Relaxed structures from a DFT study of these cases:
- HfCl4 adsorbed on a full inhibitor layer of butylphosphonic acid (bound by BuPO3H2 → PC4H10O3* + ½ H2; 5.7 per nm²) on bare Ru(0001)
- the reaction [C4H10O3P]H* + HfCl4 → [C4H10O3P]HfCl3* + HCl at a full inhibitor layer of butylphosphonic acid (bound by BuPO3H2 → PC4H10O3* + ½ H2; 5.7 per nm²) on bare Ru(0001)
- the reaction HfCl4 → HfCl3* + Cl* at a full inhibitor layer of butylphosphonic acid (bound by BuPO3H2 → PC4H10O3* + ½ H2; 5.7 per nm²) on bare Ru(0001)
- HfCl4 adsorbed on a full inhibitor layer of butylphosphonic acid (bound by BuPO3H2 → PC4H10O3* + ½ H2; 5.7 per nm²), less one molecule per cell, on bare Ru(0001)
- the reaction [C4H10O3P]H* + HfCl4 → [C4H10O3P]HfCl3* + HCl at a full inhibitor layer of butylphosphonic acid (bound by BuPO3H2 → PC4H10O3* + ½ H2; 5.7 per nm²), less one molecule per cell, on bare Ru(0001)
- the reaction HfCl4 → HfCl3* + Cl* at a full inhibitor layer of butylphosphonic acid (bound by BuPO3H2 → PC4H10O3* + ½ H2; 5.7 per nm²), less one molecule per cell, on bare Ru(0001)

They can include metastable forms and reference structures, such as a clean host or a free molecule. Learned potentials proposed many of the starting structures, and made any amorphous part.

A slab (C32Cl4H80HfO24P8Ru100), relaxed in r2SCAN+rVV10 with the first 50 atoms held:
249
Lattice="13.485 0 0 -6.7425 11.6784 0 0 0 32.5" pbc="T T F"
Ru 0 1.557 6
Ru 2.697 1.557 6
Ru 5.394 1.557 6
Ru 8.091 1.557 6
Ru 10.788 1.557 6
Ru -1.349 3.893 6
Ru 1.348 3.893 6
Ru 4.045 3.893 6
Ru 6.742 3.893 6
Ru 9.439 3.893 6
Ru -2.697 6.229 6
Ru 0 6.229 6
Ru 2.697 6.229 6
Ru 5.394 6.229 6
Ru 8.091 6.229 6
Ru -4.046 8.564 6
Ru -1.349 8.564 6
Ru 1.348 8.564 6
Ru 4.045 8.564 6
Ru 6.742 8.564 6
Ru -5.394 10.9 6
Ru -2.697 10.9 6
Ru 0 10.9 6
Ru 2.697 10.9 6
Ru 5.394 10.9 6
Ru 1.348 0.779 8.126
Ru 4.045 0.779 8.126
Ru 6.742 0.779 8.126
Ru 9.439 0.779 8.126
Ru 12.136 0.779 8.126
Ru 0 3.114 8.126
Ru 2.697 3.114 8.126
Ru 5.394 3.114 8.126
Ru 8.091 3.114 8.126
Ru 10.788 3.114 8.126
Ru -1.349 5.45 8.126
Ru 1.348 5.45 8.126
Ru 4.045 5.45 8.126
Ru 6.742 5.45 8.126
Ru 9.439 5.45 8.126
Ru -2.697 7.786 8.126
Ru 0 7.786 8.126
Ru 2.697 7.786 8.126
Ru 5.394 7.786 8.126
Ru 8.091 7.786 8.126
Ru -4.046 10.121 8.126
Ru -1.349 10.121 8.126
Ru 1.348 10.121 8.126
Ru 4.045 10.121 8.126
Ru 6.742 10.121 8.126
Ru 0.002 1.563 10.249
Ru 5.404 1.554 10.248
Ru 10.778 1.552 10.239
Ru 0.002 6.227 10.239
Ru 8.092 6.234 10.25
Ru 2.7 1.56 10.255
Ru 8.099 1.56 10.261
Ru -1.353 3.892 10.254
Ru 1.343 3.898 10.259
Ru 4.045 3.889 10.259
Ru 6.747 3.896 10.262
Ru 9.434 3.899 10.255
Ru -2.703 6.226 10.255
Ru 2.696 6.225 10.262
Ru 5.397 6.231 10.251
Ru -4.053 8.564 10.263
Ru -1.35 8.563 10.254
Ru 1.351 8.559 10.277
Ru 4.046 8.57 10.257
Ru 6.742 8.565 10.263
Ru -5.397 10.9 10.263
Ru -2.693 10.896 10.255
Ru 0.02 10.886 10.272
Ru 2.697 10.888 10.28
Ru 5.393 10.898 10.264
Ru 1.361 0.794 12.295
Ru 4.066 0.787 12.272
Ru 6.756 0.763 12.282
Ru 9.436 0.77 12.306
Ru 12.119 0.815 12.26
Ru -0.031 3.119 12.293
Ru 2.678 3.117 12.288
Ru 5.393 3.109 12.281
Ru 8.115 3.135 12.303
Ru 10.773 3.154 12.269
Ru -1.392 5.433 12.268
Ru 4.053 5.444 12.299
Ru 9.472 5.438 12.273
Ru 1.323 5.467 12.294
Ru 6.753 5.459 12.304
Ru -2.721 7.765 12.293
Ru -0.036 7.752 12.285
Ru 2.742 7.771 12.295
Ru 5.395 7.791 12.255
Ru 8.077 7.788 12.316
Ru -4.044 10.134 12.29
Ru -1.324 10.121 12.284
Ru 4.072 10.112 12.326
Ru 6.737 10.124 12.313
Ru 1.373 10.063 12.362
O 11.99 0.918 14.314
O 9.288 0.726 14.436
O 4.088 0.794 14.362
O 5.366 3.14 14.403
O 8.216 3.066 14.435
O -0.071 3.187 14.432
O 1.166 5.438 14.448
O 6.632 5.362 14.441
O -0.374 7.587 14.364
O 8.079 7.961 14.42
O -1.222 10.047 14.372
O -3.983 10.252 14.436
O 1.546 0.724 14.484
O 6.802 0.913 14.507
O 3.253 7.697 14.516
O 4.284 10.162 14.513
O 2.478 3.319 14.557
H 3.167 4.066 14.628
O 4.105 5.289 14.602
O -2.762 8.03 14.576
H -3.432 8.778 14.633
H -6.087 11.349 14.627
H 6.005 1.481 14.667
O 1.553 9.523 14.686
O 6.688 10.56 14.662
H 3.549 6.759 14.752
P 2.886 0.039 14.888
P 8.194 1.635 14.929
P -1.305 8.642 14.916
P 1.072 4.002 14.957
P 5.44 4.557 14.96
P 5.263 11.233 14.956
H 5.569 8.541 15.101
H 1.139 6.657 15.471
P 2.255 8.488 15.492
H 7.577 5.713 15.633
P 7.502 7.763 15.769
O 5.919 7.927 15.779
O 1.454 7.315 16.163
O 7.821 6.354 16.374
H -1.04 1.946 16.543
C 2.974 0.039 16.69
C 8.14 1.671 16.721
C -1.243 8.754 16.719
H -5.594 9.855 16.718
H -1.027 10.905 16.734
C 5.16 11.562 16.727
H 3.213 2.183 16.792
H 8.861 3.697 16.835
C 1.111 4.059 16.75
C 5.58 4.359 16.751
H 10.847 0.085 16.933
H 6.646 4.186 16.932
H -0.313 5.693 16.858
H 4.135 8.99 16.852
H 2.899 10.231 16.89
H 0.299 0.919 16.958
H 7.098 1.859 17.002
H 5.08 3.414 16.976
H 2.065 4.55 16.986
H -4.262 8.743 16.983
C 8.136 8.843 17.028
C 3.063 9.156 16.955
H -3.199 10.838 17
H 8.381 0.668 17.091
H 10.093 2.501 17.142
H 1.184 3.033 17.12
H -0.707 7.879 17.089
H -2.275 8.658 17.073
H 0.445 10.057 17.069
H -4.786 11.561 17.054
C 12.724 1.094 17.167
C 3.54 1.295 17.341
H 4.633 1.279 17.265
C 9.04 2.74 17.335
H 5.244 6.444 17.283
C -0.628 10.041 17.274
H 5.433 10.662 17.284
C -0.029 4.813 17.442
H -0.921 4.18 17.489
C 5.07 5.449 17.694
H 3.983 5.355 17.805
C 2.586 8.619 18.304
H 2.86 7.564 18.399
C 7.627 8.541 18.439
H 1.496 8.652 18.371
C 12.535 1.42 18.648
H 7.529 7.463 18.582
H 6.622 8.962 18.561
H 1.314 5.85 18.737
H 2.009 1.443 18.829
C 3.103 1.382 18.8
H 11.484 1.674 18.829
C 8.787 2.884 18.829
C 0.406 5.246 18.841
C -0.893 10.171 18.771
H 6.19 0.635 18.904
H -0.376 2.324 18.884
H 9.437 4.944 18.948
H 6.804 5.57 18.943
H -1.977 10.207 18.937
H 7.721 3.082 18.986
H 3.446 3.503 19.069
C 5.74 5.336 19.061
H -0.928 6.941 19.053
H 3.366 0.447 19.31
H 8.993 1.93 19.328
H -0.547 9.266 19.285
H -4.734 10.153 19.327
H 3.008 10.478 19.313
H 0.849 11.337 19.337
H 10.681 3.768 19.375
H 5.704 4.299 19.4
H 0.695 4.359 19.419
H -3.96 8.586 19.433
C -0.242 11.392 19.403
H -6.274 11.621 19.365
C 9.615 3.992 19.457
C -4.93 9.092 19.516
H 4.275 9.281 19.46
C 3.185 9.405 19.464
H 5.528 11.126 19.53
C 12.948 0.301 19.595
H 4.786 2.476 19.589
C 3.698 2.556 19.553
C -0.643 6.042 19.604
H -1.55 5.46 19.767
H 5.141 7.28 19.814
C 5.107 6.23 20.114
H 4.057 5.962 20.263
H 9.382 4.124 20.516
H -0.513 11.48 20.458
H 12.945 0.637 20.634
H 3.338 2.601 20.583
H -0.267 6.356 20.58
C 2.616 8.971 20.806
C 7.989 8.904 20.915
H 1.542 9.173 20.855
H 2.757 7.899 20.961
H 7.029 9.417 21.019
H 5.613 6.142 21.077
H 7.822 7.845 21.128
H 3.091 9.496 21.637
H -4.822 9.298 21.678
Cl 10.061 0.883 21.772
Cl 6.776 2.759 21.911
Hf 8.147 1.258 23.005
Cl 0.293 10.946 23.353
Cl 8.744 2.152 25.04

A slab (C32H80O24P8Ru100), relaxed in r2SCAN+rVV10 with the first 50 atoms held:
244
Lattice="13.485 0 0 -6.7425 11.6784 0 0 0 30" pbc="T T F"
Ru 0 1.557 6
Ru 2.697 1.557 6
Ru 5.394 1.557 6
Ru 8.091 1.557 6
Ru 10.788 1.557 6
Ru -1.349 3.893 6
Ru 1.348 3.893 6
Ru 4.045 3.893 6
Ru 6.742 3.893 6
Ru 9.439 3.893 6
Ru -2.697 6.229 6
Ru 0 6.229 6
Ru 2.697 6.229 6
Ru 5.394 6.229 6
Ru 8.091 6.229 6
Ru -4.046 8.564 6
Ru -1.349 8.564 6
Ru 1.348 8.564 6
Ru 4.045 8.564 6
Ru 6.742 8.564 6
Ru -5.394 10.9 6
Ru -2.697 10.9 6
Ru 0 10.9 6
Ru 2.697 10.9 6
Ru 5.394 10.9 6
Ru 1.348 0.779 8.126
Ru 4.045 0.779 8.126
Ru 6.742 0.779 8.126
Ru 9.439 0.779 8.126
Ru 12.136 0.779 8.126
Ru 0 3.114 8.126
Ru 2.697 3.114 8.126
Ru 5.394 3.114 8.126
Ru 8.091 3.114 8.126
Ru 10.788 3.114 8.126
Ru -1.349 5.45 8.126
Ru 1.348 5.45 8.126
Ru 4.045 5.45 8.126
Ru 6.742 5.45 8.126
Ru 9.439 5.45 8.126
Ru -2.697 7.786 8.126
Ru 0 7.786 8.126
Ru 2.697 7.786 8.126
Ru 5.394 7.786 8.126
Ru 8.091 7.786 8.126
Ru -4.046 10.121 8.126
Ru -1.349 10.121 8.126
Ru 1.348 10.121 8.126
Ru 4.045 10.121 8.126
Ru 6.742 10.121 8.126
Ru 0.002 1.563 10.25
Ru 5.404 1.554 10.248
Ru 10.778 1.552 10.239
Ru 0.001 6.227 10.238
Ru 8.092 6.234 10.25
Ru 2.7 1.56 10.255
Ru 8.099 1.558 10.264
Ru -1.354 3.893 10.254
Ru 1.343 3.898 10.259
Ru 4.045 3.89 10.26
Ru 6.748 3.896 10.264
Ru 9.434 3.899 10.256
Ru -2.703 6.226 10.254
Ru 2.697 6.224 10.261
Ru 5.397 6.23 10.252
Ru -4.053 8.564 10.262
Ru -1.35 8.563 10.254
Ru 1.351 8.56 10.277
Ru 4.046 8.57 10.255
Ru 6.742 8.566 10.262
Ru -5.397 10.901 10.264
Ru -2.692 10.897 10.255
Ru 0.021 10.886 10.274
Ru 2.696 10.888 10.283
Ru 5.393 10.899 10.263
Ru 1.361 0.796 12.294
Ru 4.065 0.787 12.272
Ru 6.754 0.764 12.284
Ru 9.437 0.771 12.309
Ru 12.119 0.817 12.259
Ru -0.031 3.121 12.293
Ru 2.678 3.116 12.287
Ru 5.393 3.107 12.281
Ru 8.115 3.135 12.307
Ru 10.773 3.152 12.268
Ru -1.391 5.433 12.267
Ru 4.054 5.445 12.298
Ru 9.47 5.439 12.273
Ru 1.323 5.468 12.293
Ru 6.754 5.459 12.305
Ru -2.722 7.765 12.291
Ru -0.037 7.75 12.284
Ru 2.743 7.771 12.291
Ru 5.396 7.791 12.254
Ru 8.076 7.788 12.315
Ru -4.044 10.134 12.29
Ru -1.326 10.121 12.285
Ru 4.073 10.113 12.325
Ru 6.737 10.125 12.312
Ru 1.372 10.06 12.364
O 11.989 0.923 14.314
O 9.284 0.723 14.444
O 4.089 0.793 14.363
O 5.364 3.139 14.404
O 8.218 3.066 14.446
O -0.073 3.197 14.436
O 1.17 5.446 14.446
O 6.633 5.36 14.446
O -0.383 7.58 14.366
O 8.072 7.96 14.423
O -1.232 10.039 14.376
O -3.985 10.253 14.437
O 1.546 0.727 14.483
O 6.799 0.918 14.512
O 3.253 7.705 14.512
O 4.286 10.167 14.517
O 2.476 3.32 14.56
H 3.166 4.063 14.627
O 4.106 5.291 14.597
O -2.772 8.018 14.571
H -3.446 8.76 14.632
H -6.086 11.352 14.624
H 6.007 1.494 14.666
O 1.547 9.527 14.658
O 6.688 10.564 14.662
H 3.545 6.769 14.751
P 2.885 0.039 14.886
P 8.193 1.635 14.937
P -1.317 8.633 14.914
P 1.072 4.011 14.957
P 5.437 4.558 14.957
P 5.264 11.239 14.956
H 5.554 8.562 15.097
H 1.129 6.676 15.468
P 2.25 8.502 15.477
H 7.561 5.723 15.645
P 7.484 7.774 15.768
O 5.902 7.941 15.771
O 1.453 7.332 16.159
O 7.795 6.369 16.386
H -0.973 1.941 16.507
C 2.974 0.04 16.688
C 8.131 1.658 16.732
C -1.259 8.735 16.718
H -5.598 9.872 16.696
C 5.171 11.576 16.729
H 3.203 2.185 16.793
C 1.113 4.077 16.75
C 5.565 4.362 16.751
H -0.34 5.688 16.833
H 4.124 9.025 16.831
H 2.889 10.266 16.845
H -1.073 10.889 16.753
H 10.861 0.116 16.935
H 8.802 3.694 16.907
H 6.629 4.198 16.945
C 3.053 9.192 16.931
H 0.33 0.89 16.98
H 7.085 1.834 17.011
H 5.067 3.415 16.974
H 2.063 4.576 16.983
H -4.28 8.749 16.986
C 8.118 8.862 17.021
H -3.198 10.84 16.997
H 8.378 0.653 17.091
H 10.072 2.524 17.132
H 1.192 3.054 17.127
H -0.711 7.865 17.083
H -2.29 8.626 17.074
H 0.413 10.059 17.061
H -4.785 11.56 17.054
C 12.755 1.097 17.159
C 3.537 1.297 17.338
H 4.63 1.286 17.255
H 5.198 6.449 17.252
C -0.658 10.024 17.278
H 5.431 10.674 17.288
C 9.019 2.724 17.365
C -0.033 4.828 17.435
H -0.913 4.18 17.505
C 5.034 5.458 17.676
H 3.948 5.351 17.781
C 2.577 8.681 18.29
H 2.861 7.632 18.41
C 7.596 8.585 18.431
H 1.487 8.708 18.357
H 6.594 9.015 18.542
C 12.541 1.473 18.624
H 7.491 7.51 18.592
H 1.278 5.956 18.683
H 2.013 1.434 18.834
C 3.108 1.378 18.799
H 11.497 1.775 18.763
C 0.407 5.304 18.818
C -0.906 10.132 18.78
H 6.119 0.598 18.935
H -0.341 2.36 18.85
C 8.812 2.812 18.872
H 6.759 5.611 18.932
H 9.324 4.908 19.037
C 5.695 5.38 19.05
H -1.064 6.886 19.015
H -1.988 10.142 18.96
H 7.741 2.944 19.073
H 3.448 3.499 19.07
H 2.985 10.57 19.239
H 3.378 0.443 19.305
H 9.091 1.859 19.34
H 10.669 3.813 19.338
H -0.534 9.228 19.276
H -4.77 10.208 19.304
H 0.818 11.338 19.304
H 0.758 4.443 19.401
H 5.653 4.353 19.419
H -3.993 8.644 19.426
H 4.262 9.389 19.419
C 3.172 9.505 19.425
C -0.269 11.36 19.412
H 0.409 0 19.471
C 9.597 3.954 19.496
C -4.963 9.149 19.504
H 5.456 11.202 19.524
C 12.877 0.372 19.62
H 4.788 2.475 19.594
C 3.699 2.553 19.555
C -0.667 6.05 19.596
H 5.092 7.348 19.729
H -1.508 5.4 19.843
C 5.053 6.31 20.066
H 4.001 6.049 20.213
H -0.27 6.452 20.53
H -0.495 11.429 20.478
H 12.805 0.733 20.649
H 3.333 2.597 20.583
H 9.424 4.03 20.571
C 2.617 9.113 20.786
H 1.536 9.267 20.821
C 7.958 8.975 20.906
H 5.548 6.257 21.037
H 2.807 8.058 20.996
H 7.003 9.497 21.009
H 7.781 7.919 21.124
H 3.065 9.701 21.589
H -4.847 9.366 21.665

A slab (C32H80O24P8Ru100), relaxed in r2SCAN+rVV10 with the first 50 atoms held:
244
Lattice="13.485 0 0 -6.7425 11.6784 0 0 0 30" pbc="T T F"
Ru 0 1.557 6
Ru 2.697 1.557 6
Ru 5.394 1.557 6
Ru 8.091 1.557 6
Ru 10.788 1.557 6
Ru -1.349 3.893 6
Ru 1.348 3.893 6
Ru 4.045 3.893 6
Ru 6.742 3.893 6
Ru 9.439 3.893 6
Ru -2.697 6.229 6
Ru 0 6.229 6
Ru 2.697 6.229 6
Ru 5.394 6.229 6
Ru 8.091 6.229 6
Ru -4.046 8.564 6
Ru -1.349 8.564 6
Ru 1.348 8.564 6
Ru 4.045 8.564 6
Ru 6.742 8.564 6
Ru -5.394 10.9 6
Ru -2.697 10.9 6
Ru 0 10.9 6
Ru 2.697 10.9 6
Ru 5.394 10.9 6
Ru 1.348 0.779 8.126
Ru 4.045 0.779 8.126
Ru 6.742 0.779 8.126
Ru 9.439 0.779 8.126
Ru 12.136 0.779 8.126
Ru 0 3.114 8.126
Ru 2.697 3.114 8.126
Ru 5.394 3.114 8.126
Ru 8.091 3.114 8.126
Ru 10.788 3.114 8.126
Ru -1.349 5.45 8.126
Ru 1.348 5.45 8.126
Ru 4.045 5.45 8.126
Ru 6.742 5.45 8.126
Ru 9.439 5.45 8.126
Ru -2.697 7.786 8.126
Ru 0 7.786 8.126
Ru 2.697 7.786 8.126
Ru 5.394 7.786 8.126
Ru 8.091 7.786 8.126
Ru -4.046 10.121 8.126
Ru -1.349 10.121 8.126
Ru 1.348 10.121 8.126
Ru 4.045 10.121 8.126
Ru 6.742 10.121 8.126
Ru -0.004 1.551 10.249
Ru 8.097 1.575 10.232
Ru 10.795 1.558 10.233
Ru -1.355 3.895 10.248
Ru 0.001 6.231 10.247
Ru 0.001 10.896 10.23
Ru 2.703 10.895 10.234
Ru 5.393 10.891 10.247
Ru 2.697 1.563 10.262
Ru 5.392 1.552 10.251
Ru 1.341 3.894 10.261
Ru 4.039 3.892 10.269
Ru 6.747 3.894 10.267
Ru 9.438 3.898 10.258
Ru -2.697 6.226 10.259
Ru 2.696 6.232 10.281
Ru 5.389 6.237 10.284
Ru 8.087 6.234 10.254
Ru 6.749 8.548 10.289
Ru -4.05 8.554 10.272
Ru -1.343 8.561 10.262
Ru 1.358 8.553 10.279
Ru 4.045 8.553 10.289
Ru -5.389 10.896 10.253
Ru -2.698 10.9 10.256
Ru 6.801 0.768 12.246
Ru 1.339 0.778 12.289
Ru 4.047 0.785 12.297
Ru 9.423 0.786 12.256
Ru 12.11 0.785 12.258
Ru -0.056 3.082 12.282
Ru 2.663 3.112 12.303
Ru 5.39 3.085 12.282
Ru 8.125 3.125 12.319
Ru 10.786 3.134 12.275
Ru -1.388 5.434 12.273
Ru 4.036 5.431 12.318
Ru 6.74 5.44 12.297
Ru 9.473 5.433 12.273
Ru 1.299 5.452 12.299
Ru 8.123 7.741 12.349
Ru -2.674 7.768 12.305
Ru 0.001 7.782 12.315
Ru -4.041 10.118 12.285
Ru 1.363 10.132 12.253
Ru 6.754 10.139 12.278
Ru -1.316 10.156 12.269
Ru 4.041 10.152 12.283
Ru 2.697 7.78 12.351
Ru 5.4 7.81 12.368
O 8.156 0.418 14.015
O 4.152 10.408 14.323
O 3.927 0.803 14.414
O -0.142 3.012 14.398
O 5.352 3.087 14.381
O 0.958 5.345 14.397
O 6.6 5.314 14.367
O -3.984 10.168 14.416
O -1.11 10.252 14.36
O 6.689 10.345 14.395
O 8.282 2.921 14.484
O 8.439 7.505 14.472
O -0.063 7.913 14.469
O 1.421 0.594 14.578
O 2.377 3.281 14.603
O 4.08 5.212 14.598
O -2.508 8.105 14.568
H -3.273 8.75 14.648
H -6.055 11.525 14.632
H 3.07 4.016 14.692
H 3.358 6.606 14.69
O 2.83 7.459 14.687
O 5.413 8.218 14.657
P 0.93 3.927 14.939
P 5.437 4.514 14.937
P 5.374 9.735 14.947
P -3.912 11.601 14.947
P -1.136 8.869 14.963
P 8.099 1.532 15.089
H 8.39 4.692 15.232
H 6.015 1.892 15.288
H 6.23 7.457 15.59
H 0.61 7.015 15.723
H 10.298 1.261 15.792
O 6.718 1.424 15.828
P 8.272 6.83 15.798
O 8.761 5.332 15.878
P 2.454 7.897 16.174
C 9.338 1.175 16.315
O 6.824 7.046 16.337
O 2.349 9.357 16.311
O 1.16 7.071 16.548
H 9.218 0.118 16.581
H 5.383 11.333 16.592
H 4.329 2.618 16.67
C 0.81 3.975 16.719
C 5.682 4.305 16.707
C -1.212 9.026 16.75
C 5.264 10.244 16.681
C -3.804 11.471 16.74
H 6.696 3.895 16.767
H -0.645 5.565 16.829
H 0.641 10.106 16.932
H 4.212 10.087 16.933
H -1.339 3.964 16.964
H -3.185 7.21 16.968
H -4.288 8.588 17.032
H -2.264 9.194 16.987
H -4.147 10.463 16.988
H -2.737 11.515 16.981
H 0.925 2.952 17.077
H 1.664 4.556 17.083
H 4.626 7.442 17.099
C -4.223 7.502 17.127
H -0.773 11.107 17.131
H 9.368 3.137 17.236
H 5.724 5.279 17.19
H 3.545 6.057 17.186
H -0.95 8.052 17.172
H 1.113 0.802 17.284
C -0.482 4.576 17.263
C 3.604 7.141 17.322
H 2.553 1.8 17.402
C 4.699 3.352 17.392
C -0.355 10.126 17.371
C 9.28 2.087 17.539
C 2.168 0.795 17.585
H 7.216 9.889 17.582
H 3.824 3.915 17.738
C 6.154 9.73 17.808
H 6.035 8.652 17.929
H 8.301 1.98 18.02
H 11.35 1.97 18.115
H 6.05 1.887 18.152
C 8.785 7.075 18.517
C 10.367 1.747 18.551
C 5.335 2.603 18.566
H 8.958 6.001 18.647
H 7.705 7.224 18.603
H 10.354 0.668 18.732
C -0.411 4.693 18.784
C 3.213 7.527 18.751
H 2.138 7.369 18.896
H 3.383 8.6 18.891
C -0.229 9.943 18.879
H -2.426 5.461 18.958
H -1.165 6.691 19.01
H 1.75 10.793 18.976
C 2.271 0.463 19.068
H 4.561 2.014 19.067
H 6.84 4.07 19.141
H 0.597 5.02 19.068
H 0.085 8.911 19.08
C 5.781 10.428 19.117
H 6.065 11.485 19.063
H -0.551 3.705 19.234
H 4.689 10.422 19.208
H -4.957 11.178 19.245
H 3.324 0.321 19.335
C -1.424 5.68 19.332
H 7.213 0.262 19.373
H -1.206 10.064 19.365
H -2.918 7.812 19.487
H -4.268 8.915 19.529
C 0.788 10.901 19.486
C 6.033 3.487 19.592
H 5.049 6.826 19.632
C -4.001 7.856 19.624
H 0.592 1.674 19.71
H 10.158 3.568 19.715
H 3.733 5.674 19.689
H 2.147 2.493 19.821
C 3.97 6.737 19.807
C 10.19 2.486 19.869
C 1.647 1.529 19.955
H 5.339 4.19 20.057
H 9.252 2.196 20.349
H 6.474 2.882 20.387
H -1.462 5.676 20.424
H 6.063 8.74 20.44
C 6.374 9.784 20.361
H 7.465 9.795 20.352
H 0.946 10.708 20.55
H 11.004 2.273 20.567
H 1.709 1.262 21.011
C 9.119 7.341 21.008
H 9.439 6.303 21.129
C 3.62 7.189 21.218
H 8.038 7.372 21.166
H 6.048 10.298 21.267
H 2.555 7.045 21.417
H 3.836 8.252 21.352
H -3.896 7.931 21.798
H 4.181 6.635 21.972
